Relaxed structures from a DFT study of a neutral P atom on Si's site in Cl-covered Si(001)-2×1

They can include metastable forms and reference structures, such as a clean host or a free molecule. Learned potentials proposed many of the starting structures, and made any amorphous part.

A slab (Cl16H32PSi223), relaxed in r2SCAN+rVV10 with the first 64 atoms held:
272
Lattice="15.3748 0 0 0 15.3748 0 0 0 32.5" pbc="T T F"
H 1.133 1.922 6
H 2.711 1.922 6
H 4.977 1.922 6
H 6.554 1.922 6
H 8.82 1.922 6
H 10.398 1.922 6
H 12.664 1.922 6
H 14.242 1.922 6
H 1.133 5.766 6
H 2.711 5.766 6
H 4.977 5.766 6
H 6.554 5.766 6
H 8.82 5.766 6
H 10.398 5.766 6
H 12.664 5.766 6
H 14.242 5.766 6
H 1.133 9.609 6
H 2.711 9.609 6
H 4.977 9.609 6
H 6.554 9.609 6
H 8.82 9.609 6
H 10.398 9.609 6
H 12.664 9.609 6
H 14.242 9.609 6
H 1.133 13.453 6
H 2.711 13.453 6
H 4.977 13.453 6
H 6.554 13.453 6
H 8.82 13.453 6
H 10.398 13.453 6
H 12.664 13.453 6
H 14.242 13.453 6
Si 0 1.922 6.968
Si 3.844 1.922 6.968
Si 7.687 1.922 6.968
Si 11.531 1.922 6.968
Si 0 5.766 6.968
Si 3.844 5.766 6.968
Si 7.687 5.766 6.968
Si 11.531 5.766 6.968
Si 0 9.609 6.968
Si 3.844 9.609 6.968
Si 7.687 9.609 6.968
Si 11.531 9.609 6.968
Si 0 13.453 6.968
Si 3.844 13.453 6.968
Si 7.687 13.453 6.968
Si 11.531 13.453 6.968
Si 0 0 8.327
Si 3.844 0 8.327
Si 7.687 0 8.327
Si 11.531 0 8.327
Si 0 3.844 8.327
Si 3.844 3.844 8.327
Si 7.687 3.844 8.327
Si 11.531 3.844 8.327
Si 0 7.687 8.327
Si 3.844 7.687 8.327
Si 7.687 7.687 8.327
Si 11.531 7.687 8.327
Si 0 11.531 8.327
Si 3.844 11.531 8.327
Si 7.687 11.531 8.327
Si 11.531 11.531 8.327
Si 1.923 0.003 9.683
Si 5.765 0 9.686
Si 9.61 0 9.68
Si 13.452 0.001 9.687
Si 1.922 3.844 9.681
Si 5.766 3.844 9.685
Si 9.609 3.843 9.68
Si 13.453 3.843 9.687
Si 1.922 7.688 9.681
Si 5.765 7.688 9.685
Si 9.609 7.688 9.68
Si 13.452 7.687 9.687
Si 1.923 11.53 9.683
Si 5.765 11.532 9.686
Si 9.609 11.531 9.68
Si 13.452 11.529 9.688
Si 1.925 1.927 11.043
Si 5.765 1.923 11.047
Si 9.611 1.922 11.037
Si 1.922 5.766 11.038
Si 5.765 5.766 11.045
Si 9.61 5.765 11.035
Si 13.453 5.765 11.048
Si 1.924 9.607 11.042
Si 5.764 9.609 11.047
Si 9.609 9.609 11.037
Si 1.921 13.454 11.037
Si 5.765 13.454 11.047
Si 9.61 13.453 11.037
Si 13.453 13.452 11.047
Si 13.452 1.924 11.051
Si 13.45 9.605 11.052
Si 0.006 1.923 12.403
Si 3.845 1.927 12.41
Si 7.694 1.918 12.397
Si 11.522 1.924 12.406
Si 0.006 5.766 12.401
Si 3.839 5.767 12.401
Si 7.693 5.766 12.396
Si 11.523 5.765 12.401
Si 0.005 9.61 12.403
Si 3.842 9.606 12.409
Si 7.692 9.615 12.397
Si 11.518 9.605 12.409
Si 0.006 13.453 12.401
Si 3.837 13.454 12.4
Si 7.693 13.454 12.398
Si 11.525 13.452 12.399
Si 7.698 3.843 13.749
Si 7.696 7.69 13.749
Si 0.009 0 13.759
Si 3.833 0.001 13.759
Si 7.697 -0.001 13.758
Si 0.01 3.845 13.759
Si 3.839 3.856 13.771
Si 11.521 3.851 13.766
Si 0.008 7.687 13.759
Si 3.836 7.679 13.769
Si 11.518 7.677 13.769
Si 0.008 11.532 13.759
Si 3.831 11.533 13.759
Si 7.696 11.533 13.758
Si 11.521 11.531 13.76
Si 11.523 15.373 13.759
Si 1.921 0 15.138
Si 13.453 -0.001 15.098
Si 1.922 3.844 15.14
Si 5.784 3.84 15.107
Si 9.596 3.832 15.14
Si 13.453 3.843 15.1
Si 1.92 7.69 15.14
Si 5.781 7.697 15.104
Si 9.591 7.695 15.145
Si 13.452 7.689 15.101
Si 1.92 11.534 15.138
Si 5.764 11.537 15.094
Si 9.608 11.536 15.135
Si 13.452 11.533 15.098
Si 5.765 15.372 15.094
Si 9.61 15.369 15.134
Si 5.759 1.916 16.45
Si 13.455 1.92 16.45
Si 13.444 5.766 16.446
Si 5.757 9.618 16.449
Si 13.453 9.611 16.45
Si 1.919 1.922 16.506
Si 9.617 1.914 16.506
Si 1.926 5.767 16.502
Si 5.774 5.771 16.461
Si 9.602 5.76 16.508
Si 1.917 9.613 16.507
Si 9.614 9.617 16.507
Si 1.919 13.454 16.507
Si 5.762 13.455 16.451
Si 9.61 13.452 16.509
Si 13.453 13.454 16.45
Si 3.869 1.921 17.838
Si 7.658 1.928 17.819
Si 11.565 1.92 17.839
Si 15.344 1.921 17.839
P 7.658 5.766 17.837
Si 15.342 5.766 17.841
Si 3.868 9.616 17.838
Si 7.655 9.604 17.82
Si 11.564 9.615 17.839
Si 15.342 9.611 17.839
Si 3.87 13.456 17.837
Si 7.655 13.453 17.833
Si 11.562 13.455 17.838
Si 15.343 13.453 17.838
Si 3.877 5.77 17.855
Si 11.555 5.766 17.855
Si 3.885 0.002 19.197
Si 7.641 0.007 19.199
Si 11.578 0 19.198
Si 15.329 -0.001 19.197
Si 3.88 3.842 19.197
Si 11.585 3.839 19.199
Si 15.33 3.843 19.195
Si 7.65 3.853 19.188
Si 3.878 7.697 19.198
Si 7.64 7.677 19.189
Si 11.583 7.695 19.198
Si 15.327 7.688 19.196
Si 3.884 11.536 19.197
Si 7.64 11.524 19.199
Si 11.577 11.535 19.199
Si 15.328 11.532 19.197
Si 1.919 0.002 20.464
Si 9.608 0.001 20.459
Si 1.917 3.847 20.467
Si 9.619 3.862 20.457
Si 1.914 7.69 20.469
Si 9.614 7.669 20.455
Si 1.918 11.534 20.464
Si 9.607 11.532 20.459
Si 5.763 0.003 20.642
Si 13.455 0 20.648
Si 5.759 3.866 20.636
Si 5.754 7.673 20.64
Si 5.762 11.533 20.643
Si 13.453 11.533 20.648
Si 13.459 3.845 20.652
Si 13.457 7.687 20.651
Si 1.918 1.924 21.792
Si 9.594 1.926 21.78
Si 1.918 5.768 21.795
Si 9.607 5.766 21.803
Si 1.916 9.613 21.793
Si 9.591 9.604 21.777
Si 1.92 13.455 21.792
Si 9.605 13.454 21.79
Si 5.773 1.93 22.025
Si 13.454 1.922 22.04
Si 5.761 5.768 22.049
Si 13.454 5.767 22.044
Si 5.769 9.608 22.029
Si 13.452 9.611 22.04
Si 5.765 13.455 22.036
Si 13.456 13.455 22.042
Si 0.096 1.926 23.285
Si 3.751 1.931 23.27
Si 7.78 1.928 23.279
Si 11.427 1.928 23.267
Si 0.096 5.77 23.288
Si 3.741 5.768 23.285
Si 7.78 5.769 23.287
Si 11.437 5.765 23.285
Si 0.093 9.614 23.286
Si 3.747 9.606 23.273
Si 7.778 9.61 23.279
Si 11.424 9.601 23.265
Si 0.099 13.457 23.286
Si 3.749 13.454 23.276
Si 7.78 13.456 23.278
Si 11.433 13.452 23.274
Si 0.723 0.006 24.496
Si 3.141 0.005 24.486
Si 8.398 0.003 24.49
Si 10.813 0.002 24.482
Si 0.715 3.846 24.5
Si 3.131 3.844 24.497
Si 8.399 3.846 24.498
Si 10.814 3.842 24.495
Si 0.713 7.693 24.5
Si 3.129 7.692 24.497
Si 8.398 7.692 24.498
Si 10.814 7.688 24.495
Si 0.719 11.535 24.498
Si 3.136 11.531 24.489
Si 8.397 11.534 24.49
Si 10.812 11.527 24.481
Cl 0.028 0.008 26.434
Cl 3.855 0.006 26.417
Cl 7.696 0.01 26.425
Cl 11.532 0.011 26.412
Cl 0.012 3.848 26.435
Cl 3.845 3.841 26.428
Cl 7.691 3.847 26.431
Cl 11.527 3.836 26.426
Cl 0.009 7.692 26.435
Cl 3.843 7.691 26.428
Cl 7.691 7.692 26.431
Cl 11.527 7.69 26.426
Cl 0.021 11.536 26.436
Cl 3.85 11.527 26.421
Cl 7.696 11.529 26.425
Cl 11.532 11.511 26.41

A slab (Cl16H32PSi223), relaxed in r2SCAN+rVV10 with the first 64 atoms held:
272
Lattice="15.3748 0 0 0 15.3748 0 0 0 32.5" pbc="T T F"
H 1.133 1.922 6
H 2.711 1.922 6
H 4.977 1.922 6
H 6.554 1.922 6
H 8.82 1.922 6
H 10.398 1.922 6
H 12.664 1.922 6
H 14.242 1.922 6
H 1.133 5.766 6
H 2.711 5.766 6
H 4.977 5.766 6
H 6.554 5.766 6
H 8.82 5.766 6
H 10.398 5.766 6
H 12.664 5.766 6
H 14.242 5.766 6
H 1.133 9.609 6
H 2.711 9.609 6
H 4.977 9.609 6
H 6.554 9.609 6
H 8.82 9.609 6
H 10.398 9.609 6
H 12.664 9.609 6
H 14.242 9.609 6
H 1.133 13.453 6
H 2.711 13.453 6
H 4.977 13.453 6
H 6.554 13.453 6
H 8.82 13.453 6
H 10.398 13.453 6
H 12.664 13.453 6
H 14.242 13.453 6
Si 0 1.922 6.968
Si 3.844 1.922 6.968
Si 7.687 1.922 6.968
Si 11.531 1.922 6.968
Si 0 5.766 6.968
Si 3.844 5.766 6.968
Si 7.687 5.766 6.968
Si 11.531 5.766 6.968
Si 0 9.609 6.968
Si 3.844 9.609 6.968
Si 7.687 9.609 6.968
Si 11.531 9.609 6.968
Si 0 13.453 6.968
Si 3.844 13.453 6.968
Si 7.687 13.453 6.968
Si 11.531 13.453 6.968
Si 0 0 8.327
Si 3.844 0 8.327
Si 7.687 0 8.327
Si 11.531 0 8.327
Si 0 3.844 8.327
Si 3.844 3.844 8.327
Si 7.687 3.844 8.327
Si 11.531 3.844 8.327
Si 0 7.687 8.327
Si 3.844 7.687 8.327
Si 7.687 7.687 8.327
Si 11.531 7.687 8.327
Si 0 11.531 8.327
Si 3.844 11.531 8.327
Si 7.687 11.531 8.327
Si 11.531 11.531 8.327
Si 1.922 0 9.68
Si 5.766 0.001 9.685
Si 9.609 -0.001 9.68
Si 13.453 0 9.685
Si 1.922 3.842 9.68
Si 5.772 3.846 9.692
Si 9.604 3.844 9.685
Si 13.453 3.841 9.685
Si 1.922 7.688 9.68
Si 5.765 7.689 9.681
Si 9.61 7.686 9.676
Si 13.453 7.687 9.686
Si 1.921 11.534 9.68
Si 5.771 11.532 9.69
Si 9.603 11.529 9.687
Si 13.453 11.533 9.685
Si 1.921 1.921 11.037
Si 5.764 1.922 11.049
Si 9.612 1.921 11.039
Si 13.454 1.92 11.047
Si 1.919 5.765 11.034
Si 9.62 5.777 11.043
Si 13.458 5.763 11.044
Si 1.917 9.611 11.034
Si 9.617 9.594 11.045
Si 13.456 9.609 11.044
Si 1.921 13.454 11.037
Si 5.764 13.454 11.049
Si 9.611 13.452 11.039
Si 13.454 13.453 11.047
Si 5.758 5.78 11.055
Si 5.755 9.598 11.051
Si 0.006 1.921 12.401
Si 3.837 1.92 12.401
Si 7.694 1.929 12.396
Si 11.528 1.919 12.401
Si 0.008 5.763 12.402
Si 3.83 5.76 12.402
Si 7.697 5.772 12.406
Si 11.533 5.758 12.401
Si 0.005 9.611 12.402
Si 3.83 9.617 12.401
Si 7.688 9.604 12.405
Si 11.533 9.614 12.402
Si 7.694 13.446 12.396
Si 0.006 13.454 12.401
Si 3.836 13.456 12.401
Si 11.527 13.454 12.401
Si 3.841 7.689 13.742
Si 11.517 7.685 13.742
Si 0.01 0 13.76
Si 3.833 0.001 13.761
Si 7.698 0 13.762
Si 11.523 -0.001 13.761
Si 0.011 3.842 13.759
Si 3.831 3.84 13.76
Si 7.699 3.849 13.777
Si 11.526 3.839 13.761
Si 0.01 7.687 13.754
P 7.696 7.688 13.754
Si 0.009 11.533 13.759
Si 3.83 11.536 13.76
Si 7.696 11.526 13.777
Si 11.525 11.534 13.76
Si 1.922 0 15.14
Si 5.765 0.001 15.097
Si 13.454 0 15.099
Si 1.921 3.842 15.141
Si 5.761 3.836 15.1
Si 9.616 3.835 15.142
Si 13.456 3.841 15.1
Si 1.93 7.687 15.142
Si 5.775 7.692 15.094
Si 9.603 7.681 15.132
Si 13.447 7.688 15.102
Si 1.919 11.533 15.14
Si 5.76 11.539 15.101
Si 9.614 11.538 15.141
Si 13.455 11.532 15.1
Si 9.611 15.373 15.139
Si 5.786 5.76 16.443
Si 13.454 5.764 16.448
Si 5.782 9.619 16.446
Si 13.453 9.61 16.448
Si 1.923 1.921 16.509
Si 5.768 1.918 16.454
Si 9.61 1.916 16.513
Si 13.455 1.92 16.451
Si 1.924 5.765 16.505
Si 9.595 5.756 16.504
Si 1.922 9.61 16.505
Si 9.59 9.614 16.5
Si 1.922 13.454 16.509
Si 5.766 13.459 16.455
Si 9.608 13.456 16.512
Si 13.454 13.453 16.451
Si 3.875 1.922 17.838
Si 7.658 1.92 17.841
Si 11.564 1.92 17.838
Si 15.345 1.921 17.838
Si 3.88 5.778 17.825
Si 7.659 5.763 17.849
Si 11.56 5.775 17.828
Si 15.346 5.766 17.837
Si 3.877 9.601 17.828
Si 7.656 9.61 17.848
Si 11.556 9.598 17.825
Si 15.344 9.606 17.837
Si 3.873 13.455 17.838
Si 7.657 13.453 17.841
Si 11.562 13.453 17.837
Si 15.345 13.452 17.838
Si 3.89 0.001 19.198
Si 7.643 -0.001 19.201
Si 11.577 0 19.198
Si 15.331 -0.001 19.197
Si 7.645 3.838 19.202
Si 11.573 3.848 19.189
Si 15.332 3.844 19.194
Si 3.898 3.85 19.188
Si 3.893 7.689 19.196
Si 7.643 7.686 19.203
Si 11.574 7.687 19.196
Si 15.331 7.686 19.196
Si 3.895 11.528 19.189
Si 7.642 11.534 19.202
Si 11.568 11.525 19.187
Si 15.33 11.529 19.194
Si 1.923 0 20.462
Si 9.611 -0.001 20.465
Si 1.928 3.849 20.454
Si 9.613 3.844 20.465
Si 1.924 7.687 20.461
Si 9.611 7.686 20.467
Si 1.925 11.527 20.456
Si 9.61 11.529 20.464
Si 5.766 0 20.648
Si 13.454 -0.001 20.645
Si 5.766 3.844 20.648
Si 13.452 3.847 20.64
Si 13.453 7.687 20.644
Si 5.764 11.53 20.648
Si 13.449 11.525 20.638
Si 5.766 7.687 20.65
Si 1.927 1.926 21.784
Si 9.612 1.921 21.792
Si 1.925 5.766 21.788
Si 9.611 5.764 21.793
Si 1.925 9.609 21.788
Si 9.61 9.609 21.793
Si 1.925 13.45 21.785
Si 9.611 13.452 21.791
Si 5.766 1.922 22.04
Si 13.452 1.924 22.033
Si 5.767 5.765 22.042
Si 13.453 5.765 22.037
Si 5.766 9.609 22.042
Si 13.452 9.608 22.037
Si 13.451 13.448 22.032
Si 5.766 13.452 22.04
Si 0.098 1.926 23.27
Si 3.747 1.922 23.278
Si 7.786 1.923 23.28
Si 11.438 1.92 23.28
Si 0.098 5.766 23.275
Si 3.747 5.764 23.28
Si 7.785 5.766 23.282
Si 11.437 5.764 23.281
Si 0.097 9.61 23.275
Si 3.747 9.608 23.28
Si 7.785 9.61 23.282
Si 11.436 9.607 23.281
Si 0.097 13.45 23.27
Si 11.437 13.45 23.279
Si 3.747 13.451 23.278
Si 7.785 13.452 23.28
Si 0.711 0.001 24.482
Si 3.127 -0.001 24.49
Si 8.403 0 24.493
Si 0.713 3.844 24.49
Si 3.129 3.842 24.494
Si 8.403 3.843 24.496
Si 10.82 3.842 24.495
Si 0.713 7.688 24.49
Si 3.13 7.686 24.494
Si 8.403 7.688 24.496
Si 10.819 7.686 24.496
Si 0.713 11.532 24.49
Si 3.129 11.53 24.494
Si 8.403 11.532 24.496
Si 10.819 11.529 24.495
Si 10.82 15.372 24.493
Cl 7.695 0.002 26.426
Cl 15.373 0.003 26.414
Cl 0.002 3.845 26.422
Cl 3.836 3.842 26.427
Cl 7.695 3.844 26.428
Cl 11.527 3.841 26.428
Cl 0.002 7.689 26.422
Cl 3.837 7.686 26.428
Cl 7.696 7.688 26.43
Cl 11.527 7.685 26.429
Cl 0.002 11.534 26.422
Cl 3.836 11.53 26.427
Cl 7.694 11.533 26.429
Cl 11.527 11.528 26.428
Cl 3.83 15.373 26.425
Cl 11.526 15.371 26.427

A slab (Cl15H32PSi223), relaxed in r2SCAN+rVV10 with the first 64 atoms held:
271
Lattice="15.3748 0 0 0 15.3748 0 0 0 32.5" pbc="T T F"
H 1.133 1.922 6
H 2.711 1.922 6
H 4.977 1.922 6
H 6.554 1.922 6
H 8.82 1.922 6
H 10.398 1.922 6
H 12.664 1.922 6
H 14.242 1.922 6
H 1.133 5.766 6
H 2.711 5.766 6
H 4.977 5.766 6
H 6.554 5.766 6
H 8.82 5.766 6
H 10.398 5.766 6
H 12.664 5.766 6
H 14.242 5.766 6
H 1.133 9.609 6
H 2.711 9.609 6
H 4.977 9.609 6
H 6.554 9.609 6
H 8.82 9.609 6
H 10.398 9.609 6
H 12.664 9.609 6
H 14.242 9.609 6
H 1.133 13.453 6
H 2.711 13.453 6
H 4.977 13.453 6
H 6.554 13.453 6
H 8.82 13.453 6
H 10.398 13.453 6
H 12.664 13.453 6
H 14.242 13.453 6
Si 0 1.922 6.968
Si 3.844 1.922 6.968
Si 7.687 1.922 6.968
Si 11.531 1.922 6.968
Si 0 5.766 6.968
Si 3.844 5.766 6.968
Si 7.687 5.766 6.968
Si 11.531 5.766 6.968
Si 0 9.609 6.968
Si 3.844 9.609 6.968
Si 7.687 9.609 6.968
Si 11.531 9.609 6.968
Si 0 13.453 6.968
Si 3.844 13.453 6.968
Si 7.687 13.453 6.968
Si 11.531 13.453 6.968
Si 0 0 8.327
Si 3.844 0 8.327
Si 7.687 0 8.327
Si 11.531 0 8.327
Si 0 3.844 8.327
Si 3.844 3.844 8.327
Si 7.687 3.844 8.327
Si 11.531 3.844 8.327
Si 0 7.687 8.327
Si 3.844 7.687 8.327
Si 7.687 7.687 8.327
Si 11.531 7.687 8.327
Si 0 11.531 8.327
Si 3.844 11.531 8.327
Si 7.687 11.531 8.327
Si 11.531 11.531 8.327
Si 1.922 0 9.681
Si 5.765 0 9.687
Si 9.609 0 9.681
Si 13.453 0 9.687
Si 1.922 3.844 9.681
Si 5.765 3.844 9.687
Si 9.609 3.844 9.681
Si 13.453 3.843 9.688
Si 1.922 7.687 9.681
Si 5.765 7.687 9.687
Si 9.609 7.687 9.681
Si 13.453 7.687 9.687
Si 1.922 11.531 9.681
Si 5.765 11.531 9.687
Si 9.609 11.531 9.681
Si 13.453 11.531 9.688
Si 1.922 1.922 11.036
Si 5.765 1.921 11.048
Si 9.609 1.922 11.037
Si 13.454 1.921 11.048
Si 1.922 5.765 11.037
Si 5.765 5.765 11.048
Si 9.609 5.765 11.037
Si 13.453 5.765 11.048
Si 1.922 9.61 11.037
Si 5.765 9.609 11.048
Si 9.609 9.609 11.037
Si 13.453 9.609 11.048
Si 1.922 13.453 11.036
Si 5.765 13.453 11.048
Si 9.609 13.453 11.037
Si 13.454 13.454 11.049
Si 0.008 1.92 12.401
Si 3.836 1.922 12.401
Si 7.693 1.921 12.401
Si 11.525 1.921 12.401
Si 0.007 5.765 12.401
Si 3.837 5.766 12.401
Si 7.693 5.765 12.401
Si 11.525 5.766 12.401
Si 0.007 9.609 12.402
Si 3.836 9.61 12.401
Si 7.694 9.609 12.401
Si 11.525 9.61 12.401
Si 0.008 13.454 12.401
Si 3.836 13.454 12.401
Si 7.693 13.453 12.401
Si 11.525 13.454 12.401
Si 0.015 0 13.762
Si 3.83 0 13.761
Si 7.696 0 13.762
Si 11.522 0 13.761
Si 0.011 3.842 13.76
Si 3.832 3.843 13.76
Si 7.696 3.843 13.76
Si 11.522 3.843 13.76
Si 0.012 7.687 13.76
Si 3.833 7.688 13.76
Si 7.697 7.687 13.76
Si 11.522 7.688 13.76
Si 0.011 11.532 13.76
Si 3.832 11.532 13.76
Si 7.696 11.532 13.76
Si 11.521 11.532 13.76
Si 1.924 0 15.15
Si 5.761 0 15.097
Si 9.609 0 15.141
Si 13.457 0 15.096
Si 1.921 3.842 15.142
Si 5.764 3.842 15.097
Si 9.609 3.842 15.139
Si 13.454 3.841 15.097
Si 1.922 7.687 15.142
Si 5.764 7.687 15.097
Si 9.609 7.687 15.139
Si 13.455 7.687 15.097
Si 1.921 11.533 15.142
Si 5.764 11.533 15.097
Si 9.609 11.533 15.139
Si 13.454 11.534 15.097
Si 5.761 1.921 16.448
Si 13.456 1.919 16.448
Si 5.763 5.765 16.446
Si 13.456 5.764 16.445
Si 5.763 9.61 16.446
Si 13.456 9.611 16.445
Si 5.761 13.455 16.448
Si 13.456 13.455 16.449
Si 1.923 1.925 16.517
Si 9.609 1.922 16.509
Si 1.921 5.764 16.509
Si 9.609 5.764 16.504
Si 1.921 9.611 16.509
Si 9.609 9.611 16.504
Si 1.923 13.45 16.517
Si 9.609 13.453 16.509
Si 3.878 1.926 17.848
Si 7.652 1.919 17.834
Si 11.565 1.917 17.835
Si 15.342 1.924 17.844
Si 3.874 5.764 17.838
Si 7.655 5.764 17.831
Si 11.565 5.761 17.829
Si 15.343 5.765 17.839
Si 3.874 9.611 17.838
Si 7.655 9.611 17.831
Si 11.565 9.613 17.829
Si 15.343 9.61 17.839
Si 3.879 13.448 17.848
Si 7.652 13.457 17.834
Si 11.565 13.458 17.835
Si 15.342 13.451 17.844
Si 3.89 0 19.203
Si 7.639 0 19.198
Si 11.572 0 19.202
Si 15.326 0 19.201
Si 7.637 3.84 19.189
Si 11.583 3.839 19.189
Si 15.326 3.848 19.205
Si 3.896 3.851 19.211
Si 3.884 7.687 19.192
Si 7.64 7.688 19.186
Si 11.584 7.687 19.179
Si 15.329 7.687 19.198
Si 3.896 11.524 19.211
Si 7.637 11.535 19.189
Si 11.583 11.536 19.189
Si 15.326 11.527 19.205
Si 9.609 3.826 20.438
Si 9.617 7.687 20.432
Si 9.609 11.549 20.438
Si 1.92 0 20.465
Si 9.602 0 20.47
Si 1.922 3.846 20.467
Si 1.921 7.687 20.463
Si 1.922 11.529 20.467
Si 5.761 7.687 20.635
Si 13.449 7.687 20.642
Si 5.767 0 20.652
Si 13.449 0 20.651
Si 5.779 3.856 20.664
Si 13.447 3.85 20.656
Si 5.779 11.519 20.664
Si 13.447 11.525 20.655
Si 9.614 5.754 21.738
Si 9.614 9.621 21.738
Si 1.919 1.922 21.792
Si 9.602 1.925 21.792
Si 1.921 5.768 21.794
Si 1.921 9.607 21.794
Si 9.602 13.449 21.792
Si 1.919 13.453 21.792
Si 5.767 1.925 22.044
Si 13.447 1.924 22.043
Si 13.438 5.779 22.05
Si 13.438 9.596 22.049
Si 5.767 13.45 22.044
Si 13.447 13.451 22.043
Si 5.784 5.792 22.056
Si 5.784 9.583 22.056
Si 0.093 1.923 23.282
Si 3.745 1.923 23.28
Si 7.78 1.946 23.29
Si 11.427 1.925 23.282
Si 0.091 5.77 23.284
Si 3.751 5.771 23.283
Si 11.395 5.767 23.265
Si 7.84 5.859 23.257
Si 7.84 9.516 23.256
Si 0.091 9.605 23.283
Si 3.751 9.604 23.283
Si 11.395 9.608 23.265
Si 7.78 13.429 23.29
Si 11.426 13.45 23.282
Si 0.093 13.452 23.282
Si 3.745 13.452 23.28
Si 10.654 7.687 24.432
Si 0.712 0 24.495
Si 3.129 0 24.494
Si 8.395 0 24.496
Si 10.812 0 24.493
Si 0.712 3.846 24.494
Si 3.13 3.846 24.493
Si 10.803 3.849 24.491
Si 8.389 3.903 24.487
Si 0.71 7.687 24.504
Si 3.128 7.687 24.502
Si 0.712 11.529 24.493
Si 3.13 11.528 24.493
Si 8.389 11.472 24.487
Si 10.804 11.526 24.491
P 8.318 7.688 24.57
Cl 0.006 0 26.429
Cl 3.836 0 26.427
Cl 7.697 0 26.433
Cl 11.521 0 26.426
Cl 0.012 3.844 26.43
Cl 3.829 3.841 26.429
Cl 7.677 3.942 26.419
Cl 11.525 3.86 26.419
Cl 3.865 7.687 26.426
Cl 11.338 7.687 26.376
Cl 15.359 7.687 26.431
Cl 7.677 11.432 26.419
Cl 0.011 11.53 26.429
Cl 3.828 11.534 26.429
Cl 11.526 11.514 26.419
